Relaxed structures from a DFT study of interstitial H near the interface of Al2O3 on 4H-SiC(0001)

They can include metastable forms and reference structures, such as a clean host or a free molecule. Learned potentials proposed many of the starting structures, and made any amorphous part.

A periodic cell (Al50C75H5O81Si75, charge -1), relaxed in r2SCAN:
286
Lattice="11.0974 0 0 -0.4268 11.0892 0 0.2194 0.2714 24.2736" pbc="T T T"
C 8.188 0.765 0.143
C 10.343 3.077 0.217
C 7.319 3.709 0.236
C 4.29 4.417 0.163
C 6.496 6.637 0.192
C 0.466 8.193 0.169
C 5.606 9.588 0.235
C 0.043 0.097 0.307
C 5.186 1.474 0.297
C 2.233 2.293 0.342
C 3.481 7.499 0.286
C 8.688 8.893 0.28
C 2.649 10.327 0.26
C 1.311 5.223 0.39
C 9.47 5.96 0.429
Si 4.759 6.165 0.745
Si 6.499 0.231 0.796
Si 8.622 2.489 0.782
Si 5.604 3.226 0.822
Si 1.742 7.003 0.833
Si 6.903 8.378 0.796
Si 0.934 9.897 0.823
Si 3.484 0.942 0.867
Si 0.473 1.831 0.87
Si 7.735 5.423 0.876
Si 9.01 10.664 0.884
Si 2.654 4.011 0.979
Si 10.717 4.717 1.039
Si 9.936 7.685 0.957
Si 3.931 9.189 0.956
C 6.472 0.274 2.739
C 8.611 2.499 2.736
C 5.605 3.239 2.747
C 4.754 6.197 2.709
C 6.916 8.406 2.736
C 3.474 1.022 2.778
C 0.5 1.788 2.786
C 2.627 3.997 2.841
C 7.738 5.448 2.785
C 1.776 6.951 2.764
C 9.898 7.679 2.839
C 3.917 9.166 2.835
C 0.901 9.904 2.77
C 9.014 10.64 2.791
C 10.725 4.711 2.88
Si 1.768 0.534 3.392
Si 9.877 1.281 3.393
Si 6.897 2.003 3.357
Si 3.914 2.742 3.404
Si 0.923 3.488 3.45
Si 9.001 4.213 3.419
Si 6.024 4.964 3.376
Si 3.068 5.731 3.392
Si 0.082 6.438 3.373
Si 8.168 7.178 3.391
Si 5.198 7.917 3.373
Si 2.198 8.681 3.399
Si 10.301 9.423 3.406
Si 7.311 10.138 3.385
Si 4.343 10.892 3.406
H 0.233 7.586 5.234
C 1.76 0.542 5.304
C 9.875 1.291 5.306
C 6.891 2.019 5.282
C 3.904 2.751 5.31
C 0.914 3.521 5.341
C 9.021 4.247 5.323
C 6.031 4.969 5.291
C 3.082 5.706 5.305
C 0.105 6.484 5.295
C 8.132 7.184 5.304
C 5.18 7.923 5.294
C 2.188 8.663 5.319
C 10.29 9.412 5.323
C 7.307 10.145 5.298
C 4.329 10.896 5.309
Si 6.46 0.295 5.921
Si 3.472 1.03 5.928
Si 0.483 1.773 5.941
Si 8.584 2.51 5.934
Si 5.613 3.247 5.92
Si 2.638 3.985 5.941
Si 7.722 5.459 5.937
Si 4.78 6.206 5.937
Si 6.861 8.435 5.936
Si 3.909 9.17 5.927
Si 0.913 9.914 5.947
Si 9.005 10.662 5.93
Si 10.714 4.716 5.972
Si 1.885 6.929 5.983
Si 9.732 7.748 5.996
C 6.45 0.292 7.811
C 3.467 1.036 7.816
C 0.485 1.772 7.828
C 8.576 2.517 7.827
C 5.613 3.26 7.815
C 2.624 3.993 7.831
C 10.723 4.743 7.837
C 7.736 5.478 7.823
C 4.756 6.212 7.83
C 1.772 6.938 7.845
C 9.861 7.696 7.832
C 6.875 8.43 7.827
C 3.896 9.168 7.828
C 0.911 9.899 7.829
C 9.011 10.655 7.819
Si 5.179 1.534 8.438
Si 8.143 0.787 8.455
Si 2.198 2.267 8.459
Si 10.286 2.994 8.451
Si 7.309 3.768 8.478
Si 4.334 4.485 8.46
Si 1.342 5.211 8.481
Si 9.432 5.975 8.475
Si 6.462 6.703 8.479
Si 3.484 7.447 8.48
Si 0.482 8.175 8.467
Si 8.57 8.939 8.473
Si 5.6 9.662 8.477
Si 2.617 10.407 8.465
Si 10.725 11.13 8.455
C 8.122 0.78 10.347
C 5.175 1.548 10.307
C 10.271 2.986 10.329
C 9.453 5.999 10.339
C 8.574 8.937 10.343
C 10.728 11.114 10.339
C 2.199 2.276 10.366
C 7.315 3.793 10.396
C 4.326 4.484 10.354
C 1.327 5.201 10.38
C 6.465 6.702 10.363
C 3.459 7.441 10.373
C 0.48 8.157 10.356
C 5.589 9.657 10.38
C 2.611 10.416 10.363
Si 0.477 1.762 10.921
Si 8.552 2.5 10.921
Si 8.997 10.658 10.941
Si 6.407 0.299 10.996
Si 3.487 1.056 10.968
Si 5.611 3.258 10.96
Si 2.623 3.997 10.97
Si 10.685 4.723 10.967
Si 4.763 6.214 10.971
Si 1.752 6.917 10.987
Si 9.855 7.721 10.995
Si 6.871 8.423 11.024
Si 3.883 9.168 10.982
Si 0.911 9.877 10.972
Si 7.78 5.54 11.066
H 0.502 1.728 12.395
O 10.56 4.664 12.546
H 4.732 6.185 12.461
O 6.189 0.373 12.624
O 3.616 1.136 12.635
O 8.428 2.428 12.574
O 5.574 3.175 12.626
O 2.755 4.013 12.644
O 1.827 6.872 12.644
O 9.739 7.901 12.643
O 6.904 8.294 12.62
O 3.778 9.265 12.625
O 0.901 9.674 12.608
O 9.061 10.739 12.572
O 7.989 5.716 12.691
Al 4.266 10.839 13.518
Al 3.937 2.859 13.612
Al 8.09 7.443 13.615
Al 9.334 4.126 13.699
Al 2.005 8.494 13.709
Al 9.561 1.053 13.786
Al 6.883 2.338 13.764
Al 10.164 9.423 13.752
Al 2.558 5.439 13.955
O 10.316 2.637 14.16
O 10.516 11.135 14.403
O 7.952 1.026 14.626
O 5.081 1.888 14.646
O 7.709 3.772 14.579
O 2.717 10.171 14.594
O 2.898 7.106 14.725
O 8.683 8.904 14.662
O 2.063 1.768 14.814
O 3.906 4.376 14.751
O 0.463 8.712 14.785
O 1.239 4.609 14.944
Al 1.138 11.126 14.867
Al 0.706 2.864 15.065
O 9.725 5.263 15.066
O 5.191 10.412 15.115
O 7.558 6.835 15.271
Al 7.836 5.139 15.747
Al 6.677 11.18 15.817
Al 0.111 5.557 15.964
Al 3.866 9.626 16.082
Al 4.702 1.416 16.301
Al 8.095 8.397 16.298
Al 4.419 4.414 16.445
Al 2.903 7.208 16.492
O 11.018 2.447 16.646
Al 0.406 8.628 16.628
O 0.632 10.703 16.585
O 6.209 4.363 16.709
O 1.03 6.896 16.651
O 4.568 8.05 16.809
O 2.335 8.91 16.842
O 6.36 1.378 16.885
O 7.39 10.05 16.942
O 3.478 11.124 17.01
O 9.715 8.467 17.142
O 4.031 2.805 17.19
O 3.261 5.577 17.245
O 8.762 5.08 17.317
Al 0.272 0.964 17.516
O 0.255 4.776 17.599
Al 6.851 2.93 17.655
Al 9.949 3.623 17.705
O 7.21 7.524 17.814
O 8.52 2.557 17.912
Al 1.949 10.478 17.87
O 1.865 1.127 18.342
Al 1.808 5.294 18.334
Al 8.511 6.455 18.407
Al 5.419 7.827 18.394
O 10.127 0.251 18.494
O 0.618 9.023 18.583
Al 3.228 2.191 18.657
Al 7.173 10.331 18.744
Al 9.961 8.944 18.957
O 5.586 9.596 18.989
O 2.283 3.677 19.113
O 10.426 2.872 19.282
O 6.207 3.385 19.322
Al 9.184 1.494 19.395
O 9.775 7.183 19.404
O 2.617 10.061 19.425
O 4.557 1.165 19.546
O 5.492 6.266 19.492
O 7.393 0.858 19.558
O 1.635 6.493 19.64
O 3.764 7.931 19.602
Al 1.986 8.361 19.717
O 8.356 9.41 19.666
O 8.178 5.398 19.799
Al 4.24 10.417 19.827
Al 0.834 3.18 20.036
Al 6.531 4.983 19.998
Al 5.975 1.99 20.424
Al 4.415 6.894 20.829
O 1.292 1.805 20.944
Al 9.392 6.238 20.935
O 9.663 1.021 21.137
O 10.464 9.63 21.107
O 0.619 4.463 21.154
Al 1.47 6.082 21.444
Al 0.329 0.314 21.538
O 4.372 2.682 21.508
Al 8.595 9.211 21.467
O 3.396 5.614 21.594
O 1.758 8.384 21.552
O 4.349 10.271 21.609
O 8.237 7.4 21.666
O 5.669 7.814 21.744
Al 2.827 1.609 21.847
O 7.225 2.278 21.81
O 6.464 5.064 21.819
O 10.878 6.822 21.79
O 7.221 10.284 22
O 1.804 11.037 21.975
O 9.225 4.659 22.067
Al 8.349 0.86 22.365
Al 0.06 8.474 22.437
Al 6.841 6.759 22.505
Al 5.647 9.482 22.54
Al 7.666 3.889 22.55
Al 3.911 4.145 22.566
Al 2.804 9.702 22.577
Al 10.866 4.278 22.722
O 2.605 2.829 23.149
O 11.045 0.542 23.203
O 1.255 5.317 23.233
O 3.715 8.232 23.175
O 9.369 9.092 23.155
H 5.396 1.738 23.474
H 9.739 6.29 23.616

A periodic cell (Al50C75H5O81Si75, net moment 1 μB), relaxed in r2SCAN:
286
Lattice="11.0974 0 0 -0.4268 11.0892 0 0.2194 0.2714 24.2736" pbc="T T T"
C 8.166 0.784 0.121
C 10.314 3.066 0.22
C 7.302 3.734 0.211
C 4.27 4.423 0.167
C 6.477 6.644 0.215
C 0.423 8.197 0.199
C 5.576 9.616 0.171
C 0.045 0.078 0.293
C 5.163 1.503 0.312
C 3.418 7.5 0.269
C 8.665 8.902 0.259
C 2.575 10.464 0.276
C 2.201 2.324 0.376
C 1.28 5.221 0.368
C 9.449 5.967 0.425
Si 4.732 6.173 0.749
Si 6.474 0.252 0.801
Si 8.594 2.508 0.79
Si 5.596 3.257 0.839
Si 6.879 8.388 0.788
Si 0.447 1.828 0.883
Si 7.72 5.437 0.899
Si 1.687 7.003 0.851
Si 3.912 9.198 0.886
Si 0.861 9.884 0.882
Si 8.988 10.67 0.855
Si 3.479 1.06 0.98
Si 2.627 4.045 1
Si 10.694 4.727 1.05
Si 9.902 7.687 0.985
C 6.461 0.287 2.724
C 8.589 2.51 2.725
C 5.593 3.255 2.748
C 4.742 6.198 2.678
C 1.716 6.95 2.75
C 6.893 8.427 2.711
C 3.461 1.051 2.825
C 0.481 1.793 2.779
C 2.609 4.019 2.847
C 7.724 5.46 2.787
C 9.867 7.696 2.841
C 3.883 9.215 2.752
C 0.904 9.913 2.776
C 9.012 10.656 2.755
C 10.706 4.727 2.881
Si 1.746 0.545 3.417
Si 9.859 1.292 3.394
Si 6.883 2.017 3.364
Si 3.901 2.782 3.433
Si 8.986 4.223 3.432
Si 6.012 4.981 3.383
Si 3.041 5.77 3.412
Si 8.146 7.195 3.406
Si 5.16 7.933 3.353
Si 2.188 8.669 3.407
Si 10.29 9.43 3.417
Si 7.305 10.149 3.376
Si 4.335 10.906 3.408
Si 0.903 3.502 3.46
Si 0.043 6.466 3.457
H 3.484 7.439 4.115
C 1.751 0.548 5.308
C 9.861 1.293 5.296
C 6.874 2.021 5.276
C 3.894 2.768 5.318
C 0.902 3.5 5.337
C 8.998 4.236 5.32
C 6.013 4.987 5.287
C 3.034 5.726 5.324
C 0.048 6.463 5.337
C 8.15 7.201 5.301
C 5.175 7.941 5.284
C 2.176 8.683 5.317
C 10.289 9.43 5.307
C 7.302 10.154 5.28
C 4.319 10.899 5.3
Si 6.453 0.296 5.916
Si 3.462 1.039 5.928
Si 0.471 1.775 5.94
Si 8.572 2.514 5.93
Si 5.605 3.261 5.922
Si 2.611 3.994 5.945
Si 10.711 4.733 5.948
Si 7.721 5.478 5.927
Si 4.748 6.216 5.94
Si 9.859 7.702 5.931
Si 6.879 8.435 5.925
Si 3.892 9.177 5.936
Si 0.896 9.915 5.938
Si 9.004 10.657 5.922
Si 1.751 6.954 5.959
C 6.442 0.293 7.803
C 3.461 1.041 7.813
C 0.476 1.773 7.824
C 8.568 2.516 7.82
C 5.608 3.266 7.811
C 2.613 3.998 7.83
C 10.714 4.732 7.831
C 7.731 5.484 7.811
C 4.747 6.22 7.826
C 1.755 6.947 7.839
C 9.861 7.704 7.81
C 6.869 8.434 7.815
C 3.887 9.173 7.828
C 0.904 9.903 7.823
C 9.003 10.657 7.808
Si 8.137 0.787 8.445
Si 5.174 1.537 8.431
Si 10.28 2.999 8.444
Si 4.324 4.492 8.45
Si 8.575 8.93 8.447
Si 10.718 11.131 8.443
Si 2.188 2.271 8.454
Si 7.309 3.775 8.461
Si 1.326 5.22 8.467
Si 9.436 5.984 8.451
Si 6.458 6.706 8.466
Si 3.462 7.447 8.465
Si 0.469 8.176 8.46
Si 5.594 9.661 8.468
Si 2.607 10.411 8.46
C 8.115 0.781 10.341
C 5.173 1.55 10.304
C 10.267 2.986 10.327
C 4.324 4.487 10.345
C 9.453 6 10.323
C 8.569 8.937 10.326
C 10.723 11.116 10.327
C 2.195 2.278 10.364
C 7.318 3.796 10.378
C 1.326 5.204 10.371
C 6.463 6.702 10.354
C 3.453 7.442 10.364
C 0.479 8.163 10.354
C 5.582 9.654 10.375
C 2.606 10.422 10.365
Si 0.471 1.761 10.912
Si 8.55 2.502 10.905
Si 5.617 3.266 10.933
Si 8.992 10.656 10.918
Si 6.401 0.294 10.988
Si 3.485 1.064 10.966
Si 2.62 4.002 10.957
Si 10.688 4.728 10.95
Si 7.784 5.539 11.044
Si 4.76 6.217 10.959
Si 1.747 6.919 10.976
Si 9.854 7.722 10.971
Si 6.87 8.422 11.009
Si 3.874 9.164 10.969
Si 0.902 9.882 10.96
H 0.501 1.715 12.387
O 10.585 4.675 12.535
H 4.726 6.189 12.451
O 6.178 0.349 12.619
O 3.628 1.154 12.644
O 8.427 2.444 12.567
O 5.602 3.196 12.605
O 2.768 4.018 12.638
O 1.828 6.872 12.641
O 9.744 7.9 12.625
O 6.907 8.286 12.608
O 3.751 9.256 12.622
O 0.883 9.687 12.606
O 9.068 10.74 12.553
O 8.008 5.697 12.678
Al 4.246 10.832 13.485
Al 4.002 2.905 13.572
Al 8.115 7.435 13.568
Al 9.347 4.131 13.662
Al 2.003 8.494 13.685
Al 10.166 9.446 13.699
Al 9.563 1.062 13.755
Al 6.9 2.368 13.759
Al 2.548 5.437 13.933
O 10.319 2.64 14.136
O 10.487 11.139 14.409
O 7.959 1.036 14.612
O 5.134 1.952 14.643
O 7.732 3.778 14.598
O 8.695 8.921 14.624
O 2.711 10.158 14.605
O 3.93 4.406 14.734
O 2.874 7.099 14.734
O 0.465 8.761 14.781
O 2.039 1.713 14.872
Al 1.1 11.086 14.873
O 1.259 4.574 14.962
Al 0.701 2.827 15.053
O 9.756 5.253 15.051
O 5.154 10.461 15.137
O 7.612 6.832 15.244
Al 7.931 5.148 15.733
Al 6.684 11.186 15.782
Al 0.13 5.512 15.981
Al 3.823 9.625 16.07
Al 8.141 8.393 16.226
Al 4.738 1.394 16.256
Al 4.439 4.413 16.42
Al 2.839 7.176 16.493
O 10.954 2.404 16.629
O 0.974 6.903 16.64
Al 0.369 8.63 16.608
O 0.587 10.698 16.615
O 6.23 4.398 16.76
O 4.53 8.012 16.826
O 6.398 1.39 16.897
O 2.311 8.898 16.854
O 7.363 10.021 16.903
O 3.47 11.134 17.026
O 4.051 2.793 17.139
O 9.699 8.469 17.154
O 8.88 5.072 17.318
O 3.251 5.548 17.27
Al 0.229 0.961 17.564
O 0.338 4.716 17.636
Al 6.846 2.958 17.692
Al 10.031 3.58 17.748
O 7.287 7.452 17.72
Al 1.918 10.461 17.856
O 8.525 2.632 18.086
Al 5.623 7.783 18.209
O 1.843 1.121 18.375
Al 1.871 5.185 18.411
Al 8.64 6.483 18.362
O 9.654 11.229 18.541
Al 3.278 2.133 18.582
O 0.576 9.079 18.615
Al 7.116 10.317 18.686
O 5.538 9.488 18.889
Al 9.895 9.083 18.979
O 10.631 2.618 19.225
O 2.376 3.574 19.204
Al 9.145 1.468 19.398
O 6.157 3.464 19.357
O 9.821 7.244 19.421
O 2.683 10.02 19.357
O 4.599 1.195 19.473
O 5.355 6.462 19.516
O 7.365 0.818 19.553
O 8.181 9.304 19.612
O 1.687 6.449 19.681
Al 4.302 10.476 19.672
O 8.131 5.511 19.765
Al 1.778 8.427 19.827
Al 6.47 5.119 19.943
Al 1.009 2.842 20.106
Al 5.919 2.049 20.452
O 3.386 8.142 20.589
Al 9.432 6.287 20.922
O 10.203 9.706 20.945
O 1.512 1.371 21.037
Al 4.419 6.898 21.061
O 9.615 1.169 21.198
O 0.669 4.184 21.179
Al 1.499 5.816 21.425
Al 8.514 9.188 21.407
O 4.513 10.336 21.436
Al 11.151 0.267 21.487
O 1.364 9.085 21.515
O 4.418 2.559 21.6
O 3.415 5.475 21.598
O 11.018 6.845 21.736
O 8.281 7.398 21.707
O 7.201 2.341 21.791
O 6.442 5.148 21.781
O 5.727 7.884 21.85
O 9.245 4.689 22.015
Al 3.022 9.337 22.032
O 7.269 10.365 21.963
Al 2.979 1.444 22.121
Al 8.259 0.946 22.381
Al 7.653 3.958 22.519
Al -0.01 8.525 22.526
Al 5.754 9.603 22.481
Al 3.931 4.065 22.612
Al 6.883 6.788 22.564
Al 10.84 4.196 22.731
O 2.743 10.962 23.025
O 0.378 0.352 23.141
O 3.513 8.039 23.112
O 9.361 9.147 23.115
O 2.596 2.818 23.173
O 1.224 5.247 23.214
H 5.357 1.765 23.492
H 9.723 6.285 23.611

A periodic cell (Al50C75H5O81Si75, net moment 1 μB), relaxed in r2SCAN:
286
Lattice="11.0974 0 0 -0.4268 11.0892 0 0.2194 0.2714 24.2736" pbc="T T T"
C 8.17 0.784 0.12
C 5.595 9.616 0.144
C 10.314 3.062 0.222
C 7.303 3.729 0.216
C 4.274 4.416 0.172
C 6.482 6.638 0.219
C 3.439 7.477 0.21
C 0.409 8.179 0.163
C 2.579 10.463 0.224
C 0.043 0.083 0.268
C 5.165 1.498 0.31
C 1.28 5.207 0.343
C 8.668 8.9 0.255
C 2.202 2.319 0.371
C 9.448 5.96 0.426
Si 4.738 6.166 0.746
Si 6.478 0.249 0.795
Si 8.597 2.505 0.792
Si 5.598 3.25 0.841
Si 1.694 6.993 0.792
Si 6.885 8.386 0.781
Si 3.922 9.19 0.826
Si 0.865 9.876 0.822
Si 0.447 1.823 0.883
Si 7.722 5.431 0.902
Si 8.992 10.668 0.853
Si 3.479 1.052 0.965
Si 2.627 4.038 0.996
Si 10.697 4.725 1.045
Si 9.903 7.681 0.975
C 6.457 0.285 2.722
C 8.589 2.51 2.729
C 4.723 6.216 2.699
C 1.728 6.902 2.721
C 6.899 8.426 2.71
Si 2.17 8.692 2.717
C 3.938 9.204 2.719
C 0.847 9.961 2.737
C 3.458 1.036 2.818
C 0.48 1.797 2.782
C 5.591 3.255 2.75
C 2.609 4.011 2.846
C 7.722 5.459 2.79
C 9.876 7.697 2.839
C 9.007 10.657 2.756
C 10.708 4.731 2.881
Si 1.739 0.549 3.42
Si 9.858 1.291 3.396
Si 6.882 2.015 3.365
Si 3.901 2.772 3.431
Si 8.987 4.223 3.433
Si 6.006 4.984 3.387
Si 3.037 5.748 3.413
Si 8.153 7.193 3.406
Si 5.179 7.935 3.355
Si 10.282 9.433 3.421
Si 7.303 10.151 3.376
Si 4.334 10.895 3.407
Si 0.899 3.503 3.461
Si 0.052 6.468 3.458
H 2.187 8.615 4.483
C 1.75 0.54 5.314
C 9.861 1.291 5.301
C 6.873 2.019 5.279
C 3.892 2.763 5.319
C 0.903 3.499 5.34
C 8.998 4.236 5.322
C 6.009 4.987 5.29
C 3.032 5.736 5.315
C 0.056 6.464 5.343
C 8.152 7.201 5.303
C 5.165 7.94 5.276
C 10.293 9.428 5.315
C 7.302 10.152 5.283
C 4.316 10.889 5.303
C 2.182 8.672 5.568
Si 6.453 0.294 5.92
Si 3.461 1.034 5.934
Si 0.47 1.774 5.946
Si 8.571 2.513 5.933
Si 5.603 3.26 5.924
Si 2.612 3.999 5.944
Si 7.72 5.477 5.93
Si 4.742 6.222 5.933
Si 9.861 7.7 5.939
Si 6.873 8.432 5.926
Si 9.003 10.656 5.928
Si 10.711 4.731 5.953
Si 1.749 6.918 6.017
Si 3.925 9.176 5.986
Si 0.877 9.929 5.992
C 6.443 0.292 7.81
C 3.461 1.037 7.82
C 0.475 1.772 7.832
C 8.568 2.515 7.824
C 5.606 3.265 7.814
C 2.612 3.996 7.833
C 10.713 4.731 7.838
C 7.731 5.484 7.814
C 4.744 6.221 7.827
C 9.863 7.702 7.819
C 6.869 8.433 7.82
C 9.003 10.656 7.817
C 1.753 6.928 7.884
C 3.903 9.174 7.868
C 0.895 9.91 7.865
Si 5.174 1.536 8.437
Si 8.136 0.787 8.451
Si 2.189 2.27 8.459
Si 10.278 2.998 8.451
Si 7.308 3.774 8.465
Si 4.324 4.491 8.453
Si 1.324 5.207 8.492
Si 9.435 5.982 8.458
Si 6.456 6.706 8.47
Si 3.466 7.443 8.488
Si 0.467 8.172 8.483
Si 8.575 8.928 8.455
Si 5.604 9.662 8.492
Si 2.609 10.411 8.481
Si 10.712 11.136 8.468
C 8.115 0.781 10.348
C 5.173 1.549 10.31
C 10.267 2.986 10.334
C 4.323 4.486 10.35
C 9.453 5.999 10.33
C 8.571 8.936 10.335
C 10.72 11.12 10.348
C 2.195 2.276 10.37
C 7.316 3.795 10.382
C 1.324 5.197 10.39
C 6.463 6.701 10.359
C 3.455 7.44 10.384
C 0.478 8.161 10.373
C 5.589 9.656 10.395
C 2.607 10.421 10.383
Si 0.472 1.764 10.925
Si 8.549 2.502 10.911
Si 5.616 3.265 10.938
Si 8.99 10.656 10.931
Si 6.404 0.298 11
Si 3.485 1.064 10.975
Si 2.621 3.998 10.967
Si 10.685 4.725 10.962
Si 7.783 5.537 11.05
Si 4.763 6.214 10.971
Si 1.748 6.914 10.991
Si 9.853 7.719 10.982
Si 6.873 8.42 11.02
Si 3.878 9.164 10.986
Si 0.902 9.883 10.976
H 0.508 1.727 12.4
O 10.579 4.675 12.545
H 4.734 6.178 12.463
O 6.182 0.363 12.632
O 8.423 2.445 12.571
O 5.6 3.196 12.61
O 2.769 4.015 12.646
O 9.743 7.896 12.636
O 6.908 8.281 12.618
O 3.756 9.26 12.638
O 0.885 9.686 12.621
O 9.061 10.736 12.565
O 3.627 1.155 12.652
O 8.005 5.695 12.684
O 1.829 6.868 12.655
Al 4.248 10.839 13.498
Al 4 2.905 13.579
Al 8.115 7.43 13.577
Al 9.341 4.126 13.669
Al 2.004 8.494 13.699
Al 10.167 9.441 13.712
Al 9.563 1.057 13.764
Al 6.898 2.36 13.759
Al 2.551 5.44 13.939
O 10.319 2.637 14.135
O 10.489 11.136 14.415
O 7.962 1.035 14.619
O 5.13 1.946 14.645
O 7.728 3.773 14.602
O 8.695 8.917 14.631
O 2.711 10.161 14.618
O 3.933 4.408 14.737
O 2.879 7.103 14.742
O 0.465 8.753 14.792
O 2.04 1.718 14.873
Al 1.103 11.091 14.879
O 1.26 4.578 14.963
Al 0.7 2.831 15.05
O 9.753 5.247 15.059
O 5.156 10.46 15.146
O 7.61 6.828 15.25
Al 7.924 5.143 15.739
Al 6.686 11.186 15.789
Al 0.13 5.515 15.982
Al 3.827 9.624 16.08
Al 8.139 8.391 16.233
Al 4.739 1.393 16.261
Al 4.441 4.417 16.422
Al 2.845 7.178 16.5
O 10.951 2.407 16.621
O 0.981 6.901 16.649
Al 0.373 8.628 16.618
O 0.589 10.701 16.619
O 6.232 4.4 16.759
O 4.533 8.01 16.831
O 6.398 1.391 16.899
O 2.316 8.9 16.869
O 7.368 10.021 16.906
O 3.475 11.134 17.037
O 4.056 2.796 17.139
O 9.699 8.465 17.155
O 8.875 5.071 17.322
O 3.254 5.549 17.271
Al 0.226 0.969 17.564
O 0.335 4.716 17.635
Al 6.844 2.959 17.693
Al 10.027 3.582 17.739
O 7.283 7.452 17.726
Al 1.917 10.472 17.86
O 8.523 2.631 18.077
Al 5.618 7.78 18.221
O 1.843 1.137 18.365
Al 1.869 5.191 18.406
Al 8.633 6.48 18.366
O 9.655 11.226 18.538
Al 3.281 2.142 18.582
O 0.576 9.072 18.611
Al 7.117 10.316 18.688
O 5.536 9.493 18.879
Al 9.895 9.075 18.974
O 10.631 2.611 19.205
O 2.378 3.583 19.199
Al 9.14 1.467 19.387
O 6.159 3.465 19.356
O 9.818 7.239 19.421
O 2.662 10.053 19.379
O 7.363 0.819 19.546
O 4.598 1.202 19.472
O 5.353 6.461 19.527
O 8.186 9.302 19.612
O 1.687 6.451 19.68
Al 4.298 10.48 19.661
O 8.126 5.508 19.77
Al 1.785 8.419 19.814
Al 6.464 5.12 19.951
Al 1.006 2.844 20.085
Al 5.92 2.05 20.45
O 3.417 8.161 20.534
Al 9.428 6.275 20.921
O 10.215 9.703 20.947
O 1.51 1.378 21.015
Al 4.414 6.914 21.081
O 9.611 1.177 21.181
O 0.654 4.178 21.161
Al 1.489 5.805 21.418
Al 8.521 9.188 21.405
O 4.534 10.338 21.421
Al 11.146 0.279 21.468
O 1.376 9.037 21.508
O 4.419 2.576 21.59
O 3.41 5.481 21.6
O 11.01 6.826 21.731
O 8.293 7.396 21.715
O 7.199 2.338 21.792
O 6.441 5.147 21.789
O 5.751 7.891 21.84
O 7.284 10.376 21.945
O 9.24 4.677 22.015
Al 3.034 9.345 21.994
Al 2.977 1.463 22.092
Al 8.268 0.951 22.377
Al 7.648 3.953 22.523
Al -0.02 8.509 22.502
Al 5.776 9.609 22.459
Al 3.932 4.073 22.611
Al 6.891 6.787 22.565
Al 10.834 4.174 22.722
O 3.533 8.011 23.047
O 2.742 10.978 22.97
O 0.349 0.417 23.12
O 9.36 9.163 23.111
O 2.599 2.818 23.169
O 1.221 5.214 23.196
H 5.359 1.765 23.489
H 9.72 6.275 23.611
